Relaxed structures: In0.125Ga0.875As/Al0.0625Ga0.9375As0.5P0.5 on GaAs(001)

Each layer is strained to the substrate's lattice, and an alloy is one quasirandom cell.

A superlattice of the two layers (Al2As34Ga42In4P14), relaxed in r2SCAN:
96
Lattice="7.9917 0 0 0 7.9917 0 0 0 33.6042" pbc="T T T"
Ga 0.035 4.02 0.68
Ga 3.967 4.052 0.721
Ga 3.972 7.932 0.71
In 0.023 7.976 0.675
As 6.007 4.095 2.064
As 1.991 4.005 2.179
As 5.909 7.889 2.151
As 2.079 7.986 2.247
Ga 2.016 2.013 3.628
In 5.984 2.019 3.604
Ga 2.005 5.981 3.637
Ga 5.988 5.972 3.62
As 0.088 1.997 5.117
As 3.914 2.005 5.138
As 4 5.977 5.059
As 7.988 5.992 5.051
Ga 0.015 4.007 6.503
Ga 3.984 4.008 6.499
Ga 0.013 7.977 6.503
Ga 3.984 7.972 6.501
As 5.993 0 7.914
As 2.013 4.008 7.916
As 5.981 3.994 7.896
As 2 7.979 7.935
Ga 2.014 2.011 9.331
Ga 5.978 2.009 9.33
Ga 2.011 5.981 9.328
Ga 5.976 5.981 9.326
As 0 2.082 10.71
As 0.009 5.912 10.688
As 3.995 1.992 10.789
As 3.98 5.997 10.768
Ga 0.017 4.013 12.194
Ga 3.985 4.007 12.195
In 0.022 7.98 12.225
Ga 3.975 7.977 12.217
As 2.004 3.994 13.65
As 5.995 4.081 13.581
As 5.896 7.9 13.684
As 2.094 0.008 13.772
Ga 2.019 2.037 15.142
In 5.982 2.023 15.146
Ga 2.024 5.961 15.122
Ga 5.965 5.964 15.131
As 0.006 5.986 16.518
As 0.102 2.011 16.636
As 3.987 5.96 16.584
As 3.903 2.028 16.672
Ga 0.018 4.034 18.007
Al 0.059 7.962 17.968
Ga 3.935 7.973 17.998
Ga 3.978 4.013 18.067
P 6.01 4.008 19.335
As 6.004 7.982 19.331
P 1.98 4.024 19.367
P 1.985 7.961 19.355
Ga 1.952 1.999 20.64
Ga 6.039 2.05 20.682
Ga 5.997 5.944 20.718
Ga 1.992 5.992 20.704
P 0.013 2.012 22.017
As 3.982 2.012 22.027
P 0.006 5.981 22.027
P 3.987 5.978 22.023
Ga 0 0 23.314
Ga 0.046 3.998 23.358
Ga 3.944 4.049 23.404
Ga 3.995 7.937 23.361
P 1.98 4.013 24.742
As 6.005 4.011 24.747
As 1.981 7.978 24.744
As 6.011 7.977 24.746
Ga 5.998 1.999 26.129
Ga 1.992 2.052 26.081
Ga 1.944 5.943 26.13
Ga 6.05 5.993 26.179
As 0.014 2.009 27.523
As 3.981 2.004 27.506
P 0.017 5.981 27.527
As 3.982 5.989 27.509
Ga 3.941 0.001 28.913
Ga 0.001 4.043 28.907
Ga 3.996 3.996 28.918
Al 0.053 7.942 28.87
P 2.005 4.003 30.215
P 5.987 4.011 30.228
As 6.007 7.979 30.249
P 1.983 7.984 30.258
Ga 1.962 2.022 31.544
Ga 6.033 2.06 31.579
Ga 5.974 5.934 31.623
Ga 2.013 5.969 31.559
P 0.012 2.104 32.891
P 0.026 5.892 32.854
P 3.964 5.982 32.939
As 3.987 2.006 32.959
